Relaxed crystal structures

Fe3AuN (Pm-3m), relaxed in PBE:
{"group": "Pm-3m", "cell": {"a": 3.879}, "sites": [["Fe", "3c", 0, 0.5, 0.5], ["Au", "1a", 0, 0, 0], ["N", "1b", 0.5, 0.5, 0.5]]}
